Relaxed surfaces of Ni3Se4O15 (Cmcm)

Miller indices refer to the conventional cell with roughly a = 5.5 Å, b = 8.2 Å, c = 24.4 Å. A slab's termination, or an adsorbate's site, needn't be the most stable one. Unless it was free, the lattice is the bulk crystal's, which may come from another functional.

A (010) slab (18 Ni, 90 O and 24 Se atoms, net moment 12 μB), relaxed in r2SCAN+rVV10+U:
132
Lattice="5.4658 0 0 0 24.39 0 0 0 26.4956" pbc="T T F"
O 0 15.641 6.748
O 0 20.944 6.748
O 0 2.752 7.054
O 0 9.443 7.054
O 0 18.292 7.129
O 0 12.254 7.249
O 0 24.331 7.249
Se 0 1.401 7.905
Se 0 10.794 7.905
Se 0 16.694 7.938
Se 0 19.891 7.938
O 1.405 1.471 8.941
O 4.061 1.471 8.941
O 1.405 10.724 8.941
O 4.061 10.724 8.941
O 1.344 16.75 8.881
O 4.122 16.75 8.881
O 1.344 19.835 8.881
O 4.122 19.835 8.881
O 1.367 4.513 9.147
O 4.099 4.513 9.147
O 1.367 7.682 9.147
O 4.099 7.682 9.147
Ni 2.733 3.014 9.161
Ni 2.733 9.181 9.161
Ni 2.733 15.382 9.226
Ni 2.733 21.203 9.226
Ni 2.733 12.213 9.282
Ni 2.733 24.372 9.282
O 1.376 13.802 9.386
O 4.09 13.802 9.386
O 1.376 22.783 9.386
O 4.09 22.783 9.386
Se 0 4.513 10.024
Se 0 7.682 10.024
Se 0 13.785 10.371
Se 0 22.8 10.371
O 0 6.097 10.877
O 2.733 2.888 11.157
O 0 3.407 11.203
O 0 8.788 11.203
O 2.733 9.307 11.157
O 0 12.397 11.222
O 2.733 15.582 11.18
O 2.733 21.003 11.18
O 0 24.188 11.222
O 2.733 0.116 11.262
O 2.733 12.079 11.262
O 0 15.143 11.266
O 2.733 18.292 11.332
O 0 21.442 11.266
Se 2.733 1.537 12.058
Se 2.733 10.658 12.058
Se 2.733 16.768 12.273
Se 2.733 19.817 12.273
O 1.378 1.57 13.051
O 4.088 1.57 13.051
O 1.378 10.625 13.051
O 4.088 10.625 13.051
Ni 0 0 13.248
Ni 0 3.158 13.204
Ni 0 9.037 13.204
Ni 0 12.195 13.248
O 1.387 16.824 13.173
O 4.078 16.824 13.173
O 1.387 19.761 13.173
O 4.078 19.761 13.173
O 1.387 4.629 13.322
O 4.078 4.629 13.322
O 1.387 7.566 13.322
O 4.078 7.566 13.322
Ni 0 15.353 13.291
Ni 0 21.232 13.291
O 1.378 13.765 13.444
O 4.088 13.765 13.444
O 1.378 22.82 13.444
O 4.088 22.82 13.444
Se 2.733 4.573 14.223
Se 2.733 7.622 14.223
Se 2.733 13.732 14.437
Se 2.733 22.853 14.437
O 0 2.948 15.229
O 2.733 6.097 15.164
O 0 9.247 15.229
O 2.733 12.311 15.234
O 2.733 24.274 15.234
O 0 0.202 15.274
O 2.733 3.387 15.316
O 2.733 8.808 15.316
O 0 11.993 15.274
O 2.733 15.083 15.338
O 0 15.602 15.293
O 0 20.983 15.293
O 2.733 21.502 15.338
O 0 18.292 15.618
Se 0 1.59 16.124
Se 0 10.605 16.124
Se 0 16.708 16.471
Se 0 19.877 16.471
O 1.376 1.607 17.109
O 4.09 1.607 17.109
O 1.376 10.588 17.109
O 4.09 10.588 17.109
Ni 2.733 0.018 17.214
Ni 2.733 12.177 17.214
Ni 2.733 3.187 17.269
Ni 2.733 9.008 17.269
Ni 2.733 15.209 17.335
O 1.367 16.708 17.349
O 4.099 16.708 17.349
O 1.367 19.877 17.349
O 4.099 19.877 17.349
Ni 2.733 21.376 17.335
O 1.344 4.555 17.615
O 4.122 4.555 17.615
O 1.344 7.64 17.615
O 4.122 7.64 17.615
O 1.405 13.666 17.555
O 4.061 13.666 17.555
O 1.405 22.919 17.555
O 4.061 22.919 17.555
Se 0 4.499 18.558
Se 0 7.696 18.558
Se 0 13.596 18.59
Se 0 22.989 18.59
O 0 0.059 19.246
O 0 12.136 19.246
O 0 6.097 19.366
O 0 14.947 19.441
O 0 21.638 19.441
O 0 3.446 19.748
O 0 8.749 19.748

A (110) slab (18 Ni, 90 O and 24 Se atoms, net moment 12 μB), relaxed in r2SCAN+rVV10+U:
132
Lattice="4.94 0 0 0 24.39 0 0 0 29.724" pbc="T T F"
O 2.39 4.58 6.904
O 2.39 7.615 6.904
O 2.74 13.454 7.031
O 2.74 23.131 7.031
Se 2.515 4.541 8.479
Se 2.515 7.654 8.479
Se 2.45 13.535 8.586
Se 2.45 23.05 8.586
O 4.062 4.457 9.039
O 4.062 7.738 9.039
O 1.652 14.918 9.055
O 1.652 21.667 9.055
O 1.909 6.097 9.194
O 1.64 12.211 9.192
O 1.64 24.374 9.192
O 1.618 3.403 9.252
O 1.618 8.792 9.252
O 3.977 13.587 9.409
O 3.977 22.998 9.409
Ni 0.106 15.101 10.212
Ni 0.106 21.484 10.212
Ni 0.097 0.03 10.382
Ni 0.04 3.379 10.388
Ni 0.04 8.816 10.388
Ni 0.097 12.165 10.382
O 0.918 16.749 11.108
O 0.918 19.836 11.108
O 3.367 15.614 11.17
O 3.367 20.971 11.17
O 3.144 18.292 11.336
O 3.313 0.318 11.395
O 0.969 1.674 11.357
O 0.969 10.521 11.357
O 3.313 11.877 11.395
O 3.299 3.046 11.463
O 3.299 9.149 11.463
O 0.682 13.682 11.6
O 0.682 22.903 11.6
O 0.706 4.703 11.7
O 0.706 7.492 11.7
Se 2.392 16.728 11.795
Se 2.392 19.857 11.795
Se 2.564 1.665 11.914
Se 2.564 10.53 11.914
Se 0.66 4.58 13.315
Se 0.66 7.615 13.315
Se 0.502 13.712 13.265
Se 0.502 22.873 13.265
O 2.32 16.735 13.417
O 2.32 19.85 13.417
O 2.443 1.611 13.597
O 2.443 10.583 13.597
O 4.683 15.096 13.655
O 4.683 21.489 13.655
O 4.7 12.35 13.752
O 2.082 13.727 13.832
O 2.082 22.858 13.832
O 4.7 24.235 13.752
O 4.68 3.38 13.874
O 4.82 6.097 13.862
O 4.68 8.815 13.874
O 2.149 4.64 13.957
O 2.149 7.555 13.957
Ni 3.021 15.336 14.757
Ni 3.021 21.249 14.757
Ni 3.024 0 14.862
Ni 3.024 12.195 14.862
Ni 3.027 3.141 14.967
Ni 3.027 9.054 14.967
O 1.368 15.575 15.85
O 3.899 16.835 15.767
O 3.899 19.75 15.767
O 1.368 21.01 15.85
O 3.966 1.532 15.892
O 3.966 10.663 15.892
O 1.228 18.292 15.862
O 1.348 0.155 15.972
O 1.348 12.04 15.972
O 1.365 2.901 16.069
O 1.365 9.294 16.069
O 3.605 13.806 16.127
O 3.605 22.778 16.127
O 3.728 4.54 16.307
O 3.728 7.655 16.307
Se 0.447 16.775 16.409
Se 0.447 19.81 16.409
Se 0.606 1.517 16.459
Se 0.606 10.678 16.459
Se 3.484 13.86 17.811
Se 3.484 22.725 17.811
Se 3.655 4.533 17.929
Se 3.655 7.662 17.929
O 0.402 16.898 18.024
O 0.402 19.687 18.024
O 0.425 1.487 18.124
O 0.425 10.708 18.124
O 2.734 12.513 18.329
O 2.748 15.241 18.261
O 2.748 21.344 18.261
O 2.734 24.072 18.329
O 2.904 6.097 18.388
O 0.138 13.869 18.367
O 0.138 22.716 18.367
O 2.68 3.419 18.554
O 0.189 4.554 18.616
O 0.189 7.641 18.616
O 2.68 8.776 18.554
Ni 1.011 12.225 19.342
Ni 1.067 15.574 19.336
Ni 1.067 21.011 19.336
Ni 1.011 24.36 19.342
Ni 1.002 2.906 19.512
Ni 1.002 9.289 19.512
O 2.07 1.392 20.315
O 2.07 10.803 20.315
O 4.407 0.016 20.533
O 4.407 12.179 20.533
O 4.43 15.598 20.472
O 4.139 18.292 20.53
O 4.43 20.987 20.472
O 4.396 2.723 20.669
O 4.396 9.472 20.669
O 1.985 16.652 20.685
O 1.985 19.933 20.685
Se 3.598 1.34 21.138
Se 3.598 10.855 21.138
Se 3.532 16.736 21.245
Se 3.532 19.849 21.245
O 3.308 1.259 22.693
O 3.308 10.936 22.693
O 3.658 16.775 22.82
O 3.658 19.81 22.82

A (100) slab (24 Ni, 120 O and 32 Se atoms, net moment 16 μB), relaxed in r2SCAN+rVV10+U:
176
Lattice="8.2304 0 0 0 24.39 0 0 0 24.8694" pbc="T T F"
O 3.831 4.605 6.67
O 3.831 7.59 6.67
O 4.399 16.8 6.67
O 4.399 19.785 6.67
O 4.335 1.572 7.026
O 4.335 10.623 7.026
O 3.895 13.767 7.026
O 3.895 22.818 7.026
O 1.721 3.492 7.958
Se 2.994 4.542 8.009
Se 2.994 7.653 8.009
O 1.721 8.703 7.958
O 6.509 15.687 7.958
Se 5.237 16.737 8.009
Se 5.237 19.848 8.009
O 6.509 20.898 7.958
O 6.387 0.208 8.185
Se 5.393 1.548 8.206
O 6.369 2.899 8.202
O 2.09 6.097 8.221
O 6.369 9.296 8.202
Se 5.393 10.647 8.206
O 6.387 11.987 8.185
O 1.843 12.403 8.185
Se 2.838 13.743 8.206
O 1.861 15.094 8.202
O 6.14 18.292 8.221
O 1.861 21.491 8.202
Se 2.838 22.842 8.206
O 1.843 24.182 8.185
Ni 0 0 8.654
Ni 8.194 3.222 8.65
Ni 8.194 8.973 8.65
Ni 0 12.195 8.654
Ni 0.037 15.417 8.65
Ni 0.037 21.168 8.65
O 3.872 4.451 9.39
O 3.872 7.744 9.39
O 4.359 16.646 9.39
O 4.359 19.939 9.39
O 4.531 1.531 9.693
O 4.531 10.664 9.693
O 3.7 13.726 9.693
O 3.7 22.859 9.693
O 0.182 1.593 9.816
O 0.182 10.602 9.816
O 8.048 13.788 9.816
O 8.048 22.797 9.816
O 8.154 4.691 9.929
O 8.154 7.504 9.929
O 0.076 16.886 9.929
O 0.076 19.699 9.929
Ni 4.107 3.134 10.869
Ni 4.107 9.061 10.869
Ni 4.124 15.329 10.869
Ni 4.124 21.256 10.869
Ni 4.115 0 10.964
O 2.102 2.942 11.019
O 2.102 9.253 11.019
Ni 4.115 12.195 10.964
O 6.129 15.137 11.019
O 6.129 21.448 11.019
O 2.091 0.194 11.059
Se 1.24 1.573 11.148
O 6.098 3.388 11.063
O 6.098 8.807 11.063
Se 1.24 10.622 11.148
O 2.091 12.001 11.059
O 6.139 12.389 11.059
Se 6.99 13.768 11.148
O 2.132 15.583 11.063
O 2.132 21.002 11.063
Se 6.99 22.817 11.148
O 6.139 24.196 11.059
Se 7.169 4.579 11.227
O 6.225 6.097 11.195
Se 7.169 7.616 11.227
Se 1.062 16.774 11.227
O 2.006 18.292 11.195
Se 1.062 19.811 11.227
O 3.896 4.626 12.264
O 3.896 7.569 12.264
O 4.334 16.821 12.264
O 4.334 19.764 12.264
O 4.351 1.582 12.392
O 4.351 10.613 12.392
O 3.88 13.777 12.392
O 3.88 22.808 12.392
O 0.235 1.582 12.478
O 0.235 10.613 12.478
O 7.995 13.777 12.478
O 7.995 22.808 12.478
O 8.011 4.626 12.606
O 8.011 7.569 12.606
O 0.219 16.821 12.606
O 0.219 19.764 12.606
Se 3.053 4.579 13.643
Se 3.053 7.616 13.643
Se 5.177 16.774 13.643
Se 5.177 19.811 13.643
Se 5.355 1.573 13.721
O 2.11 6.097 13.674
Se 5.355 10.622 13.721
Se 2.875 13.768 13.721
O 6.121 18.292 13.674
Se 2.875 22.817 13.721
O 6.206 0.194 13.81
O 1.983 3.388 13.807
O 1.983 8.807 13.807
O 6.206 12.001 13.81
O 2.024 12.389 13.81
O 6.248 15.583 13.807
O 6.248 21.002 13.807
O 2.024 24.196 13.81
Ni 0 0 13.906
O 6.217 2.942 13.851
O 6.217 9.253 13.851
Ni 0 12.195 13.906
O 2.013 15.137 13.851
O 2.013 21.448 13.851
Ni 8.222 3.134 14
Ni 8.222 9.061 14
Ni 0.008 15.329 14
Ni 0.008 21.256 14
O 4.039 4.691 14.94
O 4.039 7.504 14.94
O 4.191 16.886 14.94
O 4.191 19.699 14.94
O 4.297 1.593 15.054
O 4.297 10.602 15.054
O 3.933 13.788 15.054
O 3.933 22.797 15.054
O 0.416 1.531 15.176
O 0.416 10.664 15.176
O 7.815 13.726 15.176
O 7.815 22.859 15.176
O 7.987 4.451 15.479
O 7.987 7.744 15.479
O 0.243 16.646 15.479
O 0.243 19.939 15.479
Ni 4.115 0 16.215
Ni 4.079 3.222 16.219
Ni 4.079 8.973 16.219
Ni 4.115 12.195 16.215
Ni 4.152 15.417 16.219
Ni 4.152 21.168 16.219
O 6.206 6.097 16.648
O 2.025 18.292 16.648
O 2.272 0.208 16.684
Se 1.278 1.548 16.663
O 2.254 2.899 16.667
O 2.254 9.296 16.667
Se 1.278 10.647 16.663
O 2.272 11.987 16.684
O 5.958 12.403 16.684
Se 6.953 13.743 16.663
O 5.976 15.094 16.667
O 5.976 21.491 16.667
Se 6.953 22.842 16.663
O 5.958 24.182 16.684
O 5.836 3.492 16.911
Se 7.109 4.542 16.86
Se 7.109 7.653 16.86
O 5.836 8.703 16.911
O 2.394 15.687 16.911
Se 1.122 16.737 16.86
Se 1.122 19.848 16.86
O 2.394 20.898 16.911
O 0.22 1.572 17.843
O 0.22 10.623 17.843
O 8.01 13.767 17.843
O 8.01 22.818 17.843
O 7.947 4.605 18.199
O 7.947 7.59 18.199
O 0.284 16.8 18.199
O 0.284 19.785 18.199

A (001) slab (12 Ni, 60 O and 16 Se atoms, net moment 7.5 μB), relaxed in r2SCAN+rVV10+U:
88
Lattice="5.4658 0 0 0 8.2304 0 0 0 38.37" pbc="T T F"
O 0 2.227 7.022
Se 0 2.965 8.469
O 1.315 3.983 8.539
O 4.151 3.983 8.539
Se 2.733 7.09 8.485
O 1.388 8.071 8.55
O 4.078 8.071 8.55
O 0 1.996 9.799
O 2.733 6.103 9.821
Ni 2.733 4.112 9.938
Ni 0 0.027 9.951
O 2.733 2.105 10.159
O 0 6.242 10.187
O 1.391 0.213 11.527
O 4.075 0.213 11.527
Se 2.733 1.228 11.53
O 1.341 4.329 11.539
O 4.125 4.329 11.539
Se 0 5.345 11.545
O 2.733 2.101 12.905
O 0 6.214 12.924
Ni 2.733 4.118 13.081
Ni 0 8.228 13.083
O 2.733 6.134 13.25
O 0 2.013 13.25
Se 0 2.887 14.623
O 1.342 3.901 14.635
O 4.124 3.901 14.635
Se 2.733 7.005 14.625
O 1.392 8.021 14.637
O 4.074 8.021 14.637
O 0 2.012 15.995
O 2.733 6.127 15.994
Ni 0 0.014 16.218
Ni 2.733 4.128 16.217
O 2.733 2.143 16.461
O 0 6.259 16.46
Se 2.733 1.047 17.644
Se 0 5.163 17.642
O 1.388 0.142 17.695
O 4.078 0.142 17.695
O 1.345 4.258 17.693
O 4.12 4.258 17.693
O 2.733 1.968 19.186
O 0 6.083 19.184
O 1.388 0.143 20.677
O 4.078 0.143 20.677
Se 2.733 1.047 20.728
O 1.345 4.258 20.675
O 4.121 4.258 20.675
Se 0 5.162 20.726
O 2.733 2.144 21.91
O 0 6.259 21.909
Ni 0 0.013 22.153
Ni 2.733 4.129 22.152
O 0 2.012 22.376
O 2.733 6.127 22.375
Se 0 2.89 23.745
O 1.341 3.906 23.733
O 4.125 3.906 23.733
Se 2.733 7.002 23.747
O 1.391 8.016 23.735
O 4.075 8.016 23.735
O 0 2.019 25.12
O 2.733 6.128 25.12
Ni 0 0.003 25.289
Ni 2.733 4.112 25.287
O 2.733 2.099 25.446
O 0 6.216 25.465
O 1.392 0.214 26.831
O 4.074 0.214 26.831
Se 2.733 1.23 26.825
O 1.342 4.328 26.843
O 4.124 4.328 26.843
Se 0 5.343 26.84
O 2.733 2.127 28.183
O 0 6.22 28.211
Ni 2.733 4.142 28.419
Ni 0 8.227 28.432
O 0 1.988 28.549
O 2.733 6.111 28.571
O 1.345 3.956 29.82
O 4.121 3.956 29.82
O 1.418 8.098 29.831
O 4.048 8.098 29.831
Se 0 2.975 29.885
Se 2.733 7.08 29.901
O 2.733 6.342 31.348

A (010) slab (30 Ni, 150 O and 40 Se atoms, net moment 20 μB), relaxed in r2SCAN+rVV10+U with the first 82 atoms held:
220
Lattice="5.4658 0 0 0 24.39 0 0 0 34.726" pbc="T T F"
O 1.388 4.607 13.39
O 4.078 4.607 13.39
O 1.388 7.588 13.39
O 4.078 7.588 13.39
O 1.395 13.746 13.457
O 4.071 13.746 13.457
O 1.395 22.839 13.457
O 4.071 22.839 13.457
Se 2.733 4.556 14.294
Se 2.733 7.639 14.294
Se 2.733 13.733 14.475
Se 2.733 22.852 14.475
O 2.733 6.097 15.214
O 0 15.569 15.22
O 0 21.016 15.22
O 0 0.162 15.266
O 0 2.907 15.26
O 0 9.288 15.26
O 0 12.033 15.266
O 2.733 12.357 15.345
O 2.733 24.228 15.345
O 2.733 3.374 15.39
O 2.733 8.821 15.39
O 2.733 15.102 15.351
O 0 18.292 15.396
O 2.733 21.483 15.351
Se 0 1.538 16.136
Se 0 10.657 16.136
Se 0 16.751 16.317
Se 0 19.834 16.317
O 1.338 1.551 17.154
O 4.127 1.551 17.154
O 1.338 10.644 17.154
O 4.127 10.644 17.154
O 1.345 16.802 17.221
O 4.12 16.802 17.221
O 1.345 19.783 17.221
O 4.12 19.783 17.221
Ni 2.733 0 17.363
Ni 2.733 3.131 17.374
Ni 2.733 9.064 17.374
Ni 2.733 12.195 17.363
Ni 2.733 15.326 17.352
Ni 2.733 21.259 17.352
O 1.345 4.607 17.505
O 4.12 4.607 17.505
O 1.345 7.588 17.505
O 4.12 7.588 17.505
O 1.338 13.746 17.572
O 4.127 13.746 17.572
O 1.338 22.839 17.572
O 4.127 22.839 17.572
Se 0 4.556 18.409
Se 0 7.639 18.409
Se 0 13.733 18.59
Se 0 22.852 18.59
O 0 6.097 19.33
O 2.733 15.569 19.336
O 2.733 21.016 19.336
O 2.733 0.162 19.381
O 2.733 2.907 19.375
O 2.733 9.288 19.375
O 2.733 12.033 19.381
O 0 3.374 19.506
O 0 8.821 19.506
O 0 12.357 19.46
O 0 15.102 19.466
O 2.733 18.292 19.512
O 0 21.483 19.466
O 0 24.228 19.46
Se 2.733 1.538 20.251
Se 2.733 10.657 20.251
Se 2.733 16.751 20.432
Se 2.733 19.834 20.432
O 1.395 1.551 21.269
O 4.071 1.551 21.269
O 1.395 10.644 21.269
O 4.071 10.644 21.269
O 1.388 16.802 21.336
O 4.078 16.802 21.336
O 1.388 19.783 21.336
O 4.078 19.783 21.336
O 0 15.645 6.719
O 0 20.94 6.719
O 0 2.786 7.065
O 0 9.409 7.065
O 0 18.292 7.113
O 0 12.22 7.243
O 0 24.365 7.243
Se 0 1.431 7.908
Se 0 10.764 7.908
Se 0 16.691 7.915
Se 0 19.894 7.915
O 1.404 1.492 8.946
O 4.062 1.492 8.946
O 1.404 10.703 8.946
O 4.062 10.703 8.946
O 1.345 16.739 8.857
O 4.121 16.739 8.857
O 1.345 19.846 8.857
O 4.121 19.846 8.857
Ni 2.733 3.032 9.185
O 1.365 4.525 9.187
O 4.101 4.525 9.187
O 1.365 7.67 9.187
O 4.101 7.67 9.187
Ni 2.733 9.163 9.185
Ni 2.733 15.366 9.196
Ni 2.733 21.218 9.196
Ni 2.733 0.004 9.275
Ni 2.733 12.191 9.275
O 1.376 13.782 9.363
O 4.089 13.782 9.363
O 1.376 22.803 9.363
O 4.089 22.803 9.363
Se 0 4.518 10.068
Se 0 7.677 10.068
Se 0 13.765 10.346
Se 0 22.82 10.346
O 0 6.097 10.927
O 2.733 15.576 11.147
O 2.733 21.009 11.147
O 2.733 2.893 11.18
O 0 3.409 11.243
O 0 8.786 11.243
O 2.733 9.302 11.18
O 0 12.389 11.214
O 0 15.128 11.233
O 0 21.457 11.233
O 0 24.196 11.214
O 2.733 0.124 11.255
O 2.733 12.071 11.255
O 2.733 18.292 11.304
Se 2.733 1.535 12.07
Se 2.733 10.66 12.07
Se 2.733 16.762 12.239
Se 2.733 19.822 12.239
O 1.382 1.557 13.068
O 4.084 1.557 13.068
O 1.382 10.638 13.068
O 4.084 10.638 13.068
O 1.386 16.81 13.137
O 4.08 16.81 13.137
O 1.386 19.775 13.137
O 4.08 19.775 13.137
Ni 0 3.146 13.245
Ni 0 9.049 13.245
Ni 0 12.198 13.248
Ni 0 15.325 13.24
Ni 0 21.26 13.24
Ni 0 24.387 13.248
Ni 0 0.003 21.478
Ni 0 3.13 21.486
Ni 0 9.065 21.486
Ni 0 12.192 21.478
Ni 0 15.341 21.48
Ni 0 21.244 21.48
O 1.386 4.615 21.589
O 4.08 4.615 21.589
O 1.386 7.58 21.589
O 4.08 7.58 21.589
O 1.382 13.752 21.658
O 4.084 13.752 21.658
O 1.382 22.833 21.658
O 4.084 22.833 21.658
Se 2.733 4.567 22.487
Se 2.733 7.628 22.487
Se 2.733 13.73 22.656
Se 2.733 22.855 22.656
O 2.733 6.097 23.422
O 0 0.194 23.512
O 0 2.933 23.492
O 0 9.262 23.492
O 0 12.001 23.512
O 2.733 12.319 23.471
O 2.733 15.088 23.545
O 0 15.604 23.483
O 0 20.981 23.483
O 2.733 21.497 23.545
O 2.733 24.266 23.471
O 2.733 3.381 23.579
O 2.733 8.814 23.579
O 0 18.292 23.799
Se 0 1.57 24.38
Se 0 10.625 24.38
Se 0 16.713 24.658
Se 0 19.872 24.658
O 1.376 1.587 25.363
O 4.089 1.587 25.363
O 1.376 10.608 25.363
O 4.089 10.608 25.363
Ni 2.733 3.172 25.53
Ni 2.733 9.023 25.53
Ni 2.733 12.199 25.451
Ni 2.733 15.227 25.541
O 1.365 16.72 25.539
O 4.101 16.72 25.539
O 1.365 19.865 25.539
O 4.101 19.865 25.539
Ni 2.733 21.358 25.541
Ni 2.733 24.386 25.451
O 1.404 13.687 25.78
O 4.062 13.687 25.78
O 1.404 22.898 25.78
O 4.062 22.898 25.78
O 1.345 4.544 25.869
O 4.121 4.544 25.869
O 1.345 7.651 25.869
O 4.121 7.651 25.869
Se 0 4.496 26.811
Se 0 7.699 26.811
Se 0 13.626 26.818
Se 0 22.959 26.818
O 0 0.025 27.483
O 0 12.17 27.483
O 0 6.097 27.613
O 0 14.981 27.661
O 0 21.604 27.661
O 0 3.45 28.007
O 0 8.745 28.007
